Relaxed structures: Fm-3m KBr(100) on Pc Ag2ZnSiS4(010)

7 cells of KBr(100) on 3 of Ag2ZnSiS4(010), with [01-3] along [201]; the film is strained by +2.4% and −1.7% in the plane and +0.2% along its normal. The learned potential PET-MAD placed the film on the substrate, for up to three pairs of terminations. DFT then relaxed up to 6 Å on each side of the interface, with the rest of the substrate held and the rest of the film rigid, and the same atoms of each slab alone.

The interface (36 Ag, 42 Br, 42 K, 72 S, 18 Si and 18 Zn atoms), relaxed in r2SCAN+rVV10:
228
Lattice="-6.4669 7.8577 0 -12.7392 -7.8577 0 0 0 50.4" pbc="T T F"
S -15.449 -1.639 6.745
S -9.046 -1.639 6.745
S -9.111 6.219 6.745
S -15.165 1.838 7.069
S -8.763 1.838 7.069
S -2.361 1.838 7.069
Ag -13.211 -2.028 7.625
Ag -6.809 -2.028 7.625
Ag -6.874 5.83 7.625
S -18.124 0.064 7.672
S -11.722 0.064 7.672
S -5.319 0.064 7.672
Zn -12.985 -5.975 7.81
Zn -13.05 1.883 7.81
Zn -6.648 1.883 7.81
Si -15.968 0.031 7.885
Si -9.566 0.031 7.885
Si -3.164 0.031 7.885
Ag -15.791 -3.739 8.098
Ag -9.389 -3.739 8.098
Ag -9.454 4.118 8.098
S -11.993 -4.028 8.443
S -12.057 3.829 8.443
S -5.655 3.829 8.443
S -15.353 -0.019 9.971
Ag -12.804 -0.023 10.026
S -8.951 -0.02 9.971
Ag -6.402 -0.023 10.026
S -2.549 -0.02 9.971
Ag -6.467 7.834 10.026
Si -12.731 -3.871 10.448
Si -6.329 -3.871 10.448
Si -6.394 3.987 10.448
S -14.862 -3.784 10.517
S -8.46 -3.784 10.517
S -8.525 4.074 10.517
Zn -15.95 -1.864 11.223
Zn -9.548 -1.864 11.223
Zn -3.146 -1.864 11.223
Ag -9.653 -5.877 11.282
S -11.888 -2.1 11.273
S -5.486 -2.1 11.273
Ag -9.718 1.981 11.282
Ag -3.316 1.981 11.282
S -5.551 5.757 11.273
S -12.144 -5.686 11.418
S -12.209 2.172 11.418
S -5.807 2.172 11.418
S -15.363 -1.73 13.495
S -8.961 -1.73 13.495
S -9.026 6.128 13.495
Ag -12.88 -1.953 13.629
Ag -6.478 -1.953 13.629
Ag -6.543 5.905 13.629
Zn -12.763 -5.831 13.668
S -15.152 1.79 13.652
S -8.75 1.79 13.652
S -2.348 1.79 13.652
Zn -12.828 2.027 13.668
Zn -6.426 2.027 13.668
S -18.115 0.139 14.42
S -11.713 0.139 14.42
S -5.311 0.139 14.42
Si -15.989 0.037 14.519
Si -9.587 0.037 14.519
Si -3.185 0.037 14.519
Ag -9.57 -3.929 14.723
Ag -9.635 3.929 14.723
Ag -3.233 3.929 14.723
S -12.091 -3.986 14.895
S -12.156 3.872 14.895
S -5.754 3.872 14.895
S -15.325 -0.057 16.546
S -8.923 -0.057 16.546
S -2.521 -0.057 16.546
Ag -12.804 0 16.717
Ag -6.402 0 16.717
Ag 0 0 16.717
Si -12.756 -3.892 16.922
Si -6.354 -3.892 16.922
Si -6.419 3.966 16.922
S -14.882 -3.79 17.021
S -8.48 -3.79 17.021
S -8.545 4.068 17.021
Ag -9.647 -5.882 17.812
S -11.918 -2.139 17.789
S -5.516 -2.139 17.789
Zn -15.996 -1.902 17.773
Zn -9.594 -1.902 17.773
Zn -3.192 -1.902 17.773
Ag -9.712 1.976 17.812
Ag -3.31 1.976 17.812
S -5.581 5.719 17.789
S -12.13 -5.658 17.946
S -12.194 2.199 17.946
S -5.792 2.199 17.946
S -15.407 -1.778 20.036
S -8.983 -1.73 20.037
S -9.047 6.117 20.034
Ag -12.914 -1.914 20.141
Ag -6.575 6.01 20.121
Zn -12.755 -5.807 20.207
Ag -6.514 -1.89 20.151
S -15.133 1.794 20.152
S -8.741 1.796 20.211
S -2.35 1.828 20.193
Zn -12.796 2.057 20.197
Zn -6.415 2.087 20.209
S -11.71 0.15 20.902
S -5.295 0.178 20.888
Si -15.981 0.048 20.991
Si -3.176 0.046 21.031
S -18.109 0.174 20.99
Si -9.59 0.041 21.079
Ag -9.673 -3.934 21.212
S -12.153 3.922 21.348
S -12.189 -3.946 21.445
Ag -9.63 3.887 21.38
S -5.787 3.968 21.395
Ag -3.225 3.893 21.458
S -15.26 -0.125 23.005
S -8.953 -0.073 23.123
Ag -6.415 -0.113 23.142
S -2.499 -0.04 23.061
Ag -12.705 -0.03 23.251
Ag -12.681 -7.817 23.38
Si -12.811 3.859 23.385
Si -6.466 3.963 23.444
Si -12.703 -3.899 23.537
S -8.499 -3.934 23.474
Zn -16.24 -2.089 23.535
S -8.592 4.196 23.68
Ag -9.926 -5.95 23.839
Ag -3.674 2.022 23.808
S -14.865 -3.845 23.868
Zn -9.535 -2.045 24.222
S -11.85 -2.132 24.349
Zn -3.408 -1.81 24.259
Ag -9.759 2.052 24.252
S -5.668 -2.216 24.352
S -12.239 2.156 24.44
S -6.026 2.153 24.387
S -5.582 5.686 24.379
S -12.208 -5.629 24.618
Br -8.743 -1.907 26.637
Br -3.369 -0.991 26.652
K -6.494 0.653 27.106
K -1.771 1.912 27.117
K -12.298 3.867 27.112
K -11.553 -0.337 27.173
Br -9.371 2.248 27.166
K -7.277 4.921 27.165
K -10.487 -4.914 27.29
K -15.836 -1.677 27.376
Br -18.496 -0.016 27.446
Br -14.307 1.233 27.366
Br -4.58 3.288 27.526
Br -13.081 -3.145 27.613
Br -6.639 0.557 30.414
Br -12.179 4.075 30.384
K -8.515 -2.147 30.514
K -3.817 -1.034 30.492
Br -11.219 -0.426 30.497
Br -2.067 1.713 30.541
K -9.403 2.316 30.482
Br -7.606 5.072 30.488
Br -10.262 -4.906 30.563
Br -15.798 -1.605 30.63
K -18.524 0.075 30.592
K -14.027 1.194 30.557
K -4.805 3.421 30.626
K -13.059 -3.289 30.675
K -10.261 -4.967 33.813
Br -13.019 -3.284 33.813
Br -8.455 -2.161 33.813
K -15.777 -1.6 33.813
Br -3.892 -1.038 33.813
K -11.213 -0.477 33.813
Br -18.534 0.084 33.813
K -6.649 0.645 33.813
Br -13.971 1.207 33.813
K -2.086 1.768 33.813
Br -9.407 2.329 33.813
Br -4.843 3.452 33.813
K -12.165 4.013 33.813
K -7.601 5.135 33.813
Br -10.261 -4.967 37.092
K -13.019 -3.284 37.092
K -8.455 -2.161 37.092
Br -15.777 -1.6 37.092
K -3.892 -1.038 37.092
Br -11.213 -0.477 37.092
K -18.534 0.084 37.092
Br -6.649 0.645 37.092
K -13.971 1.207 37.092
Br -2.086 1.768 37.092
K -9.407 2.329 37.092
K -4.843 3.452 37.092
Br -12.165 4.013 37.092
Br -7.601 5.135 37.092
K -10.25 -4.961 40.376
Br -13.024 -3.288 40.367
Br -8.46 -2.166 40.367
K -15.765 -1.593 40.376
Br -3.897 -1.043 40.367
K -11.201 -0.47 40.376
Br -18.539 0.079 40.367
K -6.638 0.652 40.376
Br -13.976 1.202 40.367
K -2.074 1.775 40.376
Br -9.412 2.324 40.367
Br -4.848 3.447 40.367
K -12.153 4.02 40.376
K -7.589 5.142 40.376
K -13.018 -3.287 43.633
K -8.454 -2.164 43.633
K -3.891 -1.042 43.633
K -18.533 0.081 43.633
K -13.97 1.203 43.633
K -9.406 2.326 43.633
K -4.842 3.448 43.633
Br -10.262 -4.973 43.651
Br -15.777 -1.605 43.651
Br -11.213 -0.483 43.651
Br -6.65 0.64 43.651
Br -2.086 1.762 43.651
Br -12.165 4.007 43.651
Br -7.601 5.13 43.651

The strained slab of Fm-3m KBr(100) alone (42 Br and 42 K atoms), relaxed in r2SCAN+rVV10:
84
Lattice="-6.4669 7.8577 0 -12.7392 -7.8577 0 0 0 30.24" pbc="T T F"
Br -13.009 -3.278 6.931
Br -8.446 -2.159 6.923
Br -3.885 -1.034 6.921
Br -18.528 0.082 6.928
K -6.637 0.642 6.95
Br -13.959 1.203 6.927
Br -9.399 2.333 6.927
Br -4.835 3.448 6.923
K -10.25 -4.969 6.955
K -15.769 -1.602 6.962
K -11.2 -0.48 6.957
K -2.079 1.777 6.955
K -12.149 4.01 6.955
K -7.598 5.142 6.959
Br -10.253 -4.959 10.213
K -13.01 -3.268 10.201
K -8.452 -2.158 10.198
Br -15.767 -1.593 10.215
K -3.875 -1.018 10.199
Br -11.206 -0.467 10.211
K -18.521 0.087 10.201
Br -6.646 0.651 10.211
K -13.954 1.227 10.197
Br -2.078 1.779 10.212
K -9.396 2.338 10.199
K -4.837 3.458 10.206
Br -12.156 4.031 10.21
Br -7.595 5.141 10.216
K -10.259 -4.959 13.48
Br -13.017 -3.275 13.48
Br -8.453 -2.152 13.48
K -15.775 -1.591 13.48
Br -3.89 -1.03 13.48
K -11.211 -0.469 13.48
Br -18.532 0.093 13.48
K -6.647 0.654 13.48
Br -13.969 1.215 13.48
K -2.084 1.777 13.48
Br -9.405 2.338 13.48
Br -4.841 3.46 13.48
K -12.163 4.021 13.48
K -7.599 5.144 13.48
Br -10.259 -4.959 16.76
K -13.017 -3.275 16.76
K -8.453 -2.152 16.76
Br -15.775 -1.591 16.76
K -3.89 -1.03 16.76
Br -11.211 -0.469 16.76
K -18.532 0.093 16.76
Br -6.647 0.654 16.76
K -13.969 1.215 16.76
Br -2.084 1.777 16.76
K -9.405 2.338 16.76
K -4.841 3.46 16.76
Br -12.163 4.021 16.76
Br -7.599 5.144 16.76
K -10.247 -4.952 20.044
Br -13.022 -3.28 20.034
Br -8.458 -2.157 20.034
K -15.763 -1.584 20.044
Br -3.895 -1.035 20.034
K -11.199 -0.462 20.044
Br -18.537 0.088 20.034
K -6.636 0.661 20.044
Br -13.973 1.21 20.034
K -2.072 1.783 20.044
Br -9.41 2.333 20.034
Br -4.846 3.456 20.034
K -12.151 4.028 20.044
K -7.587 5.151 20.044
Br -10.259 -4.964 23.319
K -13.016 -3.278 23.301
K -8.452 -2.156 23.301
Br -15.775 -1.597 23.319
K -3.889 -1.033 23.301
Br -11.211 -0.474 23.319
K -18.531 0.089 23.301
Br -6.647 0.648 23.319
K -13.968 1.212 23.301
Br -2.084 1.771 23.319
K -9.404 2.334 23.301
K -4.84 3.457 23.301
Br -12.163 4.016 23.319
Br -7.599 5.138 23.319
